Relaxed crystal structures

K3SmSb2O6 (P-3m1), relaxed in r2SCAN:
{"group": "P-3m1", "cell": {"a": 6.124, "c": 7.124}, "sites": [["K", "1a", 0, 0, 0], ["K", "2d", "1/3", "2/3", 0.3574], ["Sm", "1b", 0, 0, 0.5], ["Sb", "2d", "1/3", "2/3", 0.8289], ["O", "6i", 0.1747, 0.8253, 0.6949]]}

BaSb2O(BO3)2 (P63/m), relaxed in r2SCAN:
{"group": "P6_3/m", "cell": {"a": 9.261, "c": 13.777}, "sites": [["Ba", "6h", 0.0326, 0.3738, 0.25], ["Sb", "12i", 0.0314, 0.3311, 0.6055], ["B", "4e", 0, 0, 0.1263], ["B", "4f", "1/3", "2/3", 0.1225], ["B", "4f", "1/3", "2/3", 0.6162], ["O", "6h", 0.3433, 0.2762, 0.25], ["O", "12i", 0.058, 0.1688, 0.126], ["O", "12i", 0.1643, 0.6093, 0.616], ["O", "12i", 0.1874, 0.6708, 0.1304]]}
